Relaxed surfaces of Ag2ZnSiS4 (I-4)

Miller indices refer to the conventional cell with roughly a = 5.7 Å, c = 10.2 Å. A slab's termination, or an adsorbate's site, needn't be the most stable one. Unless it was free, the lattice is the bulk crystal's, which may come from another functional.

A (101) slab (6 Ag, 12 S, 3 Si and 3 Zn atoms), relaxed in r2SCAN with the first 8 atoms held:
24
Lattice="5.7056 0 0 -2.8528 5.8476 0 0 0 28.45" pbc="T T F"
S -1.524 3.403 12.181
Zn 0 1.672 12.534
S 1.7 5.608 13.212
Si 2.853 3.9 13.779
S 1.524 2.278 14.193
Ag 2.853 0.281 15.024
S -1.7 4.312 15.531
Ag 0 2.509 16.269
S 1.391 0.254 7.248
S -1.121 2.378 8.038
Zn -0.242 4.471 8.173
Si 0.071 0.776 8.761
S 1.65 4.954 9.35
Ag 3.025 2.877 9.884
S 1.151 1.287 10.584
Ag -0.031 5.328 11.208
S 4.168 0.629 17.224
Zn 2.827 4.716 17.445
S 1.694 2.802 18.228
Si 2.857 1.106 18.837
S -1.261 5.22 19.137
Ag -0.282 2.965 19.672
Ag 5.546 0.233 20.458
S 3.628 1.577 20.767

A (110) slab (12 Ag, 24 S, 6 Si and 6 Zn atoms), relaxed in r2SCAN:
48
Lattice="8.0689 0 0 0 10.2091 0 0 0 26.5033" pbc="T T F"
S 5.705 1.586 7.291
S 1.734 6.619 7.316
Ag 7.167 10.068 7.901
Zn 0.595 5.061 8.207
S 3.566 9.058 8.754
Si 6.007 2.514 9.103
Si 2.029 7.697 9.131
S 4.508 4.055 9.166
S 8.059 3.312 9.281
S 0.142 8.711 9.514
Ag 5.639 8.058 9.576
Ag 2.677 2.564 9.741
S 2.193 6.451 10.9
S 6.036 1.356 10.958
Ag 0.068 5.083 11.149
Ag 4 10.006 11.057
Zn 4.073 5.07 11.209
Zn 7.923 0.023 11.268
S 5.981 6.415 11.48
S 1.867 1.182 11.603
S 3.752 3.747 13.138
Ag 2.007 7.634 13.214
Si 6.069 7.627 13.241
S 7.802 8.866 13.172
Si 2 2.522 13.262
Ag 6.062 2.53 13.29
S 0.267 3.762 13.331
S 4.317 8.851 13.366
S 6.202 6.287 14.901
S 2.088 1.31 15.023
Zn 0.145 5.128 15.235
Zn 3.996 10.175 15.295
Ag 4.069 4.902 15.446
Ag 8.001 10.188 15.354
S 2.033 6.461 15.545
S 5.876 1.347 15.603
Ag 5.391 7.668 16.763
Ag 2.43 2.954 16.927
S 7.927 3.606 16.989
S 0.01 8.417 17.223
S 3.56 9.159 17.337
Si 6.04 2.592 17.372
Si 2.062 7.619 17.4
S 4.503 3.954 17.749
Zn 7.474 10.165 18.297
Ag 0.902 4.963 18.603
S 6.335 1.515 19.188
S 2.364 6.691 19.213

A (101) slab (12 Ag, 24 S, 6 Si and 6 Zn atoms), relaxed in r2SCAN with the first 18 atoms held:
48
Lattice="6.5064 0 0 -1.5031 10.2558 0 0 0 29.3416" pbc="T T F"
Ag 0.752 2.808 12.181
Ag 3.253 7.935 12.181
S -0.278 5.006 13.072
S 2.224 10.134 13.072
Zn 4.005 4.395 13.426
Zn 0 9.522 13.426
S 0.29 1.141 14.104
S 2.792 6.269 14.104
Si 4.756 0.854 14.671
Si 0.752 5.982 14.671
S 3.881 2.759 15.085
S -0.124 7.887 15.085
Ag 1.503 2.441 15.916
Ag 4.005 7.569 15.916
S 0.616 4.765 16.423
S 3.118 9.893 16.423
Ag 4.756 4.028 17.161
Ag 0.752 9.156 17.161
S 2.102 4.13 7.985
S 4.767 8.998 7.973
Ag 2.937 1.935 8.201
S 5.193 5.199 8.888
Zn 2.94 8.36 9.029
S 1.305 10.001 9.021
Zn 0.168 3.497 9.063
Si -0.767 9.838 9.622
Si 3.26 4.816 9.678
S -0.132 1.522 10.113
S 2.252 6.626 10.222
Ag 3.951 1.155 10.923
Ag -0.238 6.27 10.914
S 3.154 3.531 11.366
S -0.892 8.684 11.397
S 3.69 6.204 17.972
S 1.266 1.11 18.057
Zn 5.565 0.49 18.439
Zn 1.545 5.546 18.533
S 4.336 2.347 19.045
S 0.229 7.416 18.991
Si 2.297 2.096 19.714
Si 4.707 7.054 19.691
S 3.747 9.005 19.95
S 1.473 3.979 20.184
Ag 5.487 4.053 20.449
Ag 1.286 9.074 20.46
Ag -1.192 10.181 21.279
S 4.538 6.071 21.455
S 2.383 1.039 21.552

A (213) slab (12 Ag, 24 S, 6 Si and 6 Zn atoms), relaxed in r2SCAN with the first 19 atoms held:
48
Lattice="6.5064 0 0 2.5016 12.5103 0 0 0 27.7768" pbc="T T F"
S 6.797 4.291 11.726
Zn 1.503 2.302 11.851
S 3.881 6.166 11.982
Si 4.756 4.253 12.361
S 7.122 8.538 12.411
Ag 1.503 6.205 12.871
S 3.727 10.528 13.324
Ag 4.756 8.156 13.382
S 6.797 12.097 13.768
Zn 8.009 10.108 13.892
S 1.379 1.462 14.024
Si 4.756 12.059 14.402
S 4.621 3.834 14.452
Ag 5.508 1.501 14.913
Ag 2.255 3.452 15.423
S 1.225 5.824 15.366
S 4.295 7.393 15.809
Zn 5.508 5.404 15.934
S 7.885 9.268 16.065
S 8.914 12.064 7.277
S 2.864 1.192 7.529
S 6.573 3.068 7.696
Zn 6.867 12.135 8.147
Si 0.838 1.163 8.244
Ag 4.415 2.666 8.832
S 6.252 7.424 9.15
Ag 6.698 4.934 9.238
S 2.747 8.986 9.486
S 6.337 10.806 9.975
Zn 4.244 7.461 10.154
Si 7.292 8.912 10.288
S 0.687 0.741 10.399
Ag 3.898 10.849 10.72
Ag 4.799 0.356 11.247
S 3.712 2.77 11.253
Si 2.258 7.344 16.512
Ag 5.466 9.376 16.53
S 4.631 11.695 16.532
Ag 8.659 11.408 17.004
S 5.196 1.098 17.434
Zn 2.97 1.084 17.512
S 1.65 2.808 17.912
S 5.189 4.471 18.057
S 2.274 7.297 18.628
Ag 2.812 4.846 18.675
Si 6.12 2.592 18.762
Ag 6.757 6.071 18.81
S 5.981 2.306 20.699

A (112) slab (8 Ag, 16 S, 4 Si and 4 Zn atoms), relaxed in r2SCAN with the first 12 atoms held:
32
Lattice="6.5064 0 0 0 8.0689 0 0 0 26.875" pbc="T T F"
Zn 4.005 0 11.215
Si 0.752 2.017 11.215
Ag 4.005 4.034 11.215
Ag 0.752 6.052 11.215
S 0.616 2.141 13.345
S 3.881 7.806 13.53
S 3.727 4.297 13.725
S 0.29 5.928 13.757
Ag 1.503 0 14.381
Ag 4.756 2.017 14.381
Zn 1.503 4.034 14.381
Si 4.756 6.052 14.381
S 2.546 7.683 6.975
S 5.36 5.872 7.269
S 2.353 4.232 7.353
Ag 2.718 1.811 8.049
Si 3.358 6.031 8.014
Ag 0.417 7.629 8.239
Zn 0.333 4.53 8.288
S 3.162 6.171 10.171
S 6.355 3.763 10.38
S 6.209 0.293 10.509
S 2.789 1.903 10.623
S 4.63 6.214 16.518
S 1.403 3.801 16.672
S 1.218 0.312 16.907
S 4.182 1.966 16.942
Zn 5.504 0.198 17.021
Ag 2.121 6.11 17.087
Ag 5.521 3.97 17.173
Si 2.165 2.088 17.834
S 1.981 2.292 19.774
